Relaxed structures from a DFT study of these cases:
- Mo in place of one Si atom in the top plane of the Si-terminated tetragonal WSi2(112) surface
- Mo in place of one Si atom 0.5 Å below the Si-terminated tetragonal WSi2(112) surface
- Mo in place of one Si atom 2.5 Å below the Si-terminated tetragonal WSi2(112) surface
- Mo in place of one Si atom 4.4 Å below the Si-terminated tetragonal WSi2(112) surface

They can include metastable forms, forms that only their symmetry keeps from distorting, and reference structures, such as a clean host or a free molecule. Many lattices were held, and may come from another functional. Learned potentials proposed many of the starting structures, and made any amorphous part.

A slab (1 Mo, 47 Si and 20 W atoms), relaxed in rev-vdW-DF2 with the first 20 atoms held:
68
Lattice="9.1245 0 0 -4.5622 9.0855 0 0 0 24" pbc="T T F"
Si 2.281 3.577 5.5
Si 6.843 3.577 5.5
Si -2.281 8.12 5.5
Si 2.281 8.12 5.5
Si 0 2.423 6.17
Si 4.562 2.423 6.17
Si 0 6.966 6.17
Si 4.562 6.966 6.17
W 2.281 1.302 6.821
W 6.843 1.302 6.821
W -2.281 5.844 6.821
W 2.281 5.844 6.821
Si 0 0.18 7.473
Si 4.562 0.18 7.473
Si 0 4.723 7.473
Si 4.562 4.723 7.473
Si 2.281 3.569 8.143
Si 6.843 3.569 8.143
Si -2.281 8.111 8.143
Si 2.281 8.111 8.143
W -0.001 2.443 8.821
W 4.562 2.44 8.82
W 0 6.977 8.824
W 4.564 6.98 8.82
Si 2.28 1.304 9.42
Si 6.844 1.299 9.412
Si -2.281 5.843 9.412
Si 2.281 5.841 9.419
Si 0.006 0.16 10.116
Si 4.567 0.153 10.103
Si -0.005 4.699 10.139
Si 4.56 4.696 10.111
W 2.278 3.576 10.782
W 6.845 3.566 10.771
W -2.283 8.109 10.761
W 2.293 8.103 10.762
Si 4.554 2.441 11.456
Si -0.001 2.454 11.474
Si 0.011 6.979 11.452
Si 4.558 6.987 11.457
Si 2.305 1.298 12.098
Si 6.847 1.275 12.068
Si -2.288 5.846 12.076
Si 2.269 5.829 12.11
W 4.573 0.146 12.713
W 0.018 0.189 12.747
W -0.006 4.702 12.817
W 4.559 4.71 12.756
Si 6.754 3.532 13.28
Si 2.3 8.067 13.349
Si 2.272 3.551 13.377
Si -2.267 8.123 13.355
Si 0.089 2.396 14.249
Si 0.036 7.025 14.191
Si 4.606 6.996 14.21
Si 4.625 2.467 14.271
W 6.865 1.183 14.602
W -2.263 5.864 14.606
W 2.333 1.273 14.669
W 2.33 5.8 14.678
Si 4.634 0.18 15.342
Si 0.094 0.144 15.364
Si 4.729 4.721 15.462
Mo -1.734 3.543 15.6
Si 0.198 4.965 15.639
Si 2.646 3.474 15.854
Si -2.036 8.033 15.898
Si 2.559 8.036 15.882

A slab (1 Mo, 47 Si and 20 W atoms), relaxed in rev-vdW-DF2 with the first 20 atoms held:
68
Lattice="9.1245 0 0 -4.5622 9.0855 0 0 0 24" pbc="T T F"
Si 2.281 3.577 5.5
Si 6.843 3.577 5.5
Si -2.281 8.12 5.5
Si 2.281 8.12 5.5
Si 0 2.423 6.17
Si 4.562 2.423 6.17
Si 0 6.966 6.17
Si 4.562 6.966 6.17
W 2.281 1.302 6.821
W 6.843 1.302 6.821
W -2.281 5.844 6.821
W 2.281 5.844 6.821
Si 0 0.18 7.473
Si 4.562 0.18 7.473
Si 0 4.723 7.473
Si 4.562 4.723 7.473
Si 2.281 3.569 8.143
Si 6.843 3.569 8.143
Si -2.281 8.111 8.143
Si 2.281 8.111 8.143
W -0.001 2.439 8.818
W 4.563 2.44 8.819
W -0.001 6.979 8.814
W 4.563 6.98 8.815
Si 2.281 1.302 9.42
Si 6.843 1.296 9.413
Si -2.282 5.844 9.411
Si 2.281 5.845 9.42
Si 0.001 0.154 10.11
Si 4.563 0.153 10.11
Si 0.005 4.698 10.117
Si 4.56 4.698 10.117
W 2.281 3.57 10.764
W 6.843 3.567 10.766
W -2.28 8.111 10.762
W 2.281 8.105 10.76
Si -0.001 2.444 11.461
Si 4.564 2.444 11.462
Si 0 6.989 11.46
Si 4.562 6.987 11.459
Si 2.283 1.3 12.099
Si 6.844 1.293 12.087
Si -2.279 5.833 12.066
Si 2.282 5.83 12.106
W 0.004 0.16 12.733
W 4.559 0.16 12.733
W 0.006 4.705 12.753
W 4.561 4.706 12.754
Si 2.283 3.542 13.345
Si 2.284 8.087 13.347
Si 6.845 3.552 13.35
Si -2.281 8.111 13.352
Si 0.001 6.972 14.201
Si 4.554 6.974 14.2
Si -0.016 2.495 14.303
Si 4.582 2.498 14.311
W 6.846 1.262 14.633
W -2.28 5.796 14.61
W 2.285 1.27 14.656
W 2.284 5.763 14.684
Si -0.019 0.168 15.339
Si 4.555 0.167 15.337
Si -0.053 4.724 15.494
Si 4.611 4.728 15.494
Si 2.271 3.471 15.833
Mo 6.836 3.516 15.93
Si -2.365 8.015 15.868
Si 2.201 8.033 15.86

A slab (1 Mo, 47 Si and 20 W atoms), relaxed in rev-vdW-DF2 with the first 20 atoms held:
68
Lattice="9.1245 0 0 -4.5622 9.0855 0 0 0 24" pbc="T T F"
Si 2.281 3.577 5.5
Si 6.843 3.577 5.5
Si -2.281 8.12 5.5
Si 2.281 8.12 5.5
Si 0 2.423 6.17
Si 4.562 2.423 6.17
Si 0 6.966 6.17
Si 4.562 6.966 6.17
W 2.281 1.302 6.821
W 6.843 1.302 6.821
W -2.281 5.844 6.821
W 2.281 5.844 6.821
Si 0 0.18 7.473
Si 4.562 0.18 7.473
Si 0 4.723 7.473
Si 4.562 4.723 7.473
Si 2.281 3.569 8.143
Si 6.843 3.569 8.143
Si -2.281 8.111 8.143
Si 2.281 8.111 8.143
W -0.001 2.438 8.808
W 4.562 2.441 8.808
W 0 6.98 8.815
W 4.562 6.981 8.818
Si 2.281 1.3 9.416
Si 6.843 1.3 9.417
Si -2.284 5.843 9.423
Si 2.283 5.843 9.423
Si 0.002 0.152 10.117
Si 4.564 0.154 10.103
Si 0.002 4.7 10.117
Si 4.563 4.701 10.11
W 2.273 3.569 10.761
W 6.852 3.569 10.762
W -2.285 8.114 10.761
W 2.288 8.113 10.762
Si 0 2.439 11.456
Si 4.566 2.443 11.468
Si 0.001 6.983 11.473
Si 4.564 6.999 11.508
Si 2.295 1.284 12.071
Si 6.835 1.283 12.072
Si -2.297 5.844 12.115
Si 2.3 5.843 12.114
W 4.566 0.157 12.699
W 0 4.693 12.749
W 4.566 4.664 12.713
W 0.002 0.18 12.772
Si 2.287 3.546 13.339
Si 6.864 3.55 13.349
Si -2.269 8.092 13.373
Si 2.272 8.09 13.377
Si 0.008 2.418 14.15
Si 4.55 2.428 14.228
Si 0.006 7.024 14.272
Si 4.561 7.276 14.475
W 6.86 1.242 14.647
W 2.291 1.252 14.642
W -2.29 5.823 14.652
W 2.29 5.814 14.651
Si 4.568 0.16 15.343
Si 4.538 4.816 15.304
Si -0.036 4.779 15.36
Si 2.146 3.492 15.803
Si 6.557 3.47 15.811
Mo -0.023 0.434 15.85
Si -2.608 8.039 15.908
Si 2.624 8.005 15.948

A slab (1 Mo, 47 Si and 20 W atoms), relaxed in rev-vdW-DF2 with the first 20 atoms held:
68
Lattice="9.1245 0 0 -4.5622 9.0855 0 0 0 24" pbc="T T F"
Si 2.281 3.577 5.5
Si 6.843 3.577 5.5
Si -2.281 8.12 5.5
Si 2.281 8.12 5.5
Si 0 2.423 6.17
Si 4.562 2.423 6.17
Si 0 6.966 6.17
Si 4.562 6.966 6.17
W 2.281 1.302 6.821
W 6.843 1.302 6.821
W -2.281 5.844 6.821
W 2.281 5.844 6.821
Si 0 0.18 7.473
Si 4.562 0.18 7.473
Si 0 4.723 7.473
Si 4.562 4.723 7.473
Si 2.281 3.569 8.143
Si 6.843 3.569 8.143
Si -2.281 8.111 8.143
Si 2.281 8.111 8.143
W 0.001 2.438 8.815
W 4.562 2.436 8.818
W -0.005 6.982 8.821
W 4.566 6.983 8.809
Si 2.279 1.298 9.415
Si 6.844 1.302 9.421
Si -2.282 5.841 9.421
Si 2.279 5.844 9.416
Si 0.004 0.161 10.118
Si 4.563 0.152 10.113
Si 0.001 4.692 10.117
Si 4.566 4.697 10.111
W 2.292 3.57 10.755
W 6.836 3.568 10.771
W -2.281 8.108 10.785
W 2.279 8.114 10.759
Si 4.556 6.995 11.431
Si 0.003 2.443 11.474
Si 4.565 2.434 11.453
Si -0.006 6.98 11.464
Si 2.283 1.297 12.07
Si 6.871 1.298 12.11
Si -2.274 5.84 12.116
Si 2.263 5.825 12.083
W -0.005 0.164 12.716
W -0.001 4.695 12.736
W 4.57 4.708 12.73
W 4.561 0.151 12.762
Si 2.277 3.546 13.361
Si 6.872 3.556 13.366
Si -2.243 8.1 13.392
Si 2.251 8.099 13.352
Si 4.457 6.888 14.039
Si 4.635 2.478 14.221
Si 0.01 7.002 14.232
Si 0.039 2.334 14.355
W 2.369 1.304 14.606
W 2.236 5.781 14.649
W 6.869 1.216 14.669
W -2.278 5.845 14.701
Si 0.019 4.687 15.333
Si 4.64 0.27 15.419
Si 4.617 4.725 15.381
Mo -3.83 8.615 15.453
Si 2.773 8.004 15.773
Si 2.511 3.468 15.889
Si 7.003 3.472 15.862
Si -1.613 7.803 16.244

A slab (1 Mo, 47 Si and 20 W atoms), relaxed in rev-vdW-DF2 with the first 20 atoms held:
68
Lattice="9.1245 0 0 -4.5622 9.0855 0 0 0 24" pbc="T T F"
Si 2.281 3.577 5.5
Si 6.843 3.577 5.5
Si -2.281 8.12 5.5
Si 2.281 8.12 5.5
Si 0 2.423 6.17
Si 4.562 2.423 6.17
Si 0 6.966 6.17
Si 4.562 6.966 6.17
W 2.281 1.302 6.821
W 6.843 1.302 6.821
W -2.281 5.844 6.821
W 2.281 5.844 6.821
Si 0 0.18 7.473
Si 4.562 0.18 7.473
Si 0 4.723 7.473
Si 4.562 4.723 7.473
Si 2.281 3.569 8.143
Si 6.843 3.569 8.143
Si -2.281 8.111 8.143
Si 2.281 8.111 8.143
W -0.008 2.441 8.838
W 4.563 2.439 8.826
W -0.003 6.984 8.809
W 4.565 6.984 8.823
Si 2.277 1.3 9.427
Si 6.844 1.295 9.424
Si -2.279 5.843 9.417
Si 2.283 5.844 9.41
Si 0.002 0.159 10.12
Si 4.556 0.153 10.106
Si 0.016 4.709 10.087
Si 4.569 4.698 10.112
W 2.276 3.57 10.778
W 6.837 3.559 10.772
W -2.281 8.104 10.775
W 2.293 8.115 10.772
Si 0.004 7.007 11.434
Si 4.563 2.429 11.476
Si -0.015 2.456 11.497
Si 4.582 6.989 11.469
Si 6.789 1.236 12.114
Si 2.263 1.283 12.118
Si -2.284 5.8 12.096
Si 2.362 5.842 12.08
W 4.538 0.132 12.747
W 4.596 4.662 12.738
W 0.096 4.807 12.677
W 0.001 0.134 12.77
Si 2.294 3.526 13.371
Si -2.295 8.07 13.367
Si 2.268 8.065 13.374
Mo 7.255 3.423 13.463
Si 4.59 2.445 14.188
Si 4.562 6.939 14.185
Si 0.005 7.002 14.238
W 2.301 1.237 14.671
W 6.812 1.161 14.739
Si 0.047 2.302 14.672
W -2.29 5.757 14.656
W 2.259 5.756 14.65
Si 0.025 0.03 15.424
Si 4.545 0.153 15.382
Si -0.091 4.666 15.367
Si 4.503 4.744 15.361
Si 2.124 3.456 15.931
Si 2.323 7.939 15.912
Si -2.112 7.954 15.902
Si 6.352 3.401 16.015

A slab (1 Mo, 47 Si and 20 W atoms), relaxed in rev-vdW-DF2 with the first 20 atoms held:
68
Lattice="9.1245 0 0 -4.5622 9.0855 0 0 0 24" pbc="T T F"
Si 2.281 3.577 5.5
Si 6.843 3.577 5.5
Si -2.281 8.12 5.5
Si 2.281 8.12 5.5
Si 0 2.423 6.17
Si 4.562 2.423 6.17
Si 0 6.966 6.17
Si 4.562 6.966 6.17
W 2.281 1.302 6.821
W 6.843 1.302 6.821
W -2.281 5.844 6.821
W 2.281 5.844 6.821
Si 0 0.18 7.473
Si 4.562 0.18 7.473
Si 0 4.723 7.473
Si 4.562 4.723 7.473
Si 2.281 3.569 8.143
Si 6.843 3.569 8.143
Si -2.281 8.111 8.143
Si 2.281 8.111 8.143
W 0 2.443 8.824
W 4.562 2.439 8.831
W 0 6.984 8.805
W 4.563 6.972 8.818
Si 2.301 1.307 9.415
Si 6.824 1.306 9.416
Si -2.286 5.834 9.41
Si 2.287 5.834 9.409
Si 0.001 0.16 10.087
Si 4.563 0.219 10.142
Si 4.563 4.65 10.142
Si 0.001 4.692 10.101
W -2.276 8.103 10.746
W 2.277 8.103 10.745
W 2.298 3.572 10.776
W 6.828 3.569 10.775
Si 0.002 6.951 11.394
Si 4.562 7.034 11.418
Si 0 2.442 11.454
Si 2.269 1.253 12.051
Si 6.859 1.252 12.05
Mo 4.566 2.533 12.116
Si -2.257 5.869 12.09
Si 2.261 5.871 12.091
W 4.565 0.044 12.725
W 0 0.177 12.731
W 0.001 4.693 12.714
W 4.564 4.93 12.801
Si 2.316 3.567 13.358
Si 6.81 3.567 13.357
Si -2.291 8.09 13.36
Si 2.292 8.091 13.364
Si 0.003 2.476 14.198
Si 0 6.964 14.233
Si 4.56 7.096 14.293
W 2.295 1.279 14.638
W 6.831 1.28 14.636
W -2.296 5.805 14.663
W 2.298 5.804 14.664
Si 4.564 2.497 14.756
Si 4.556 0.104 15.341
Si 0.001 4.717 15.328
Si -0.005 0.23 15.367
Si 4.564 4.799 15.419
Si 2.192 3.478 15.917
Si 6.942 3.476 15.918
Si -2.353 8.026 15.9
Si 2.257 8.027 15.911
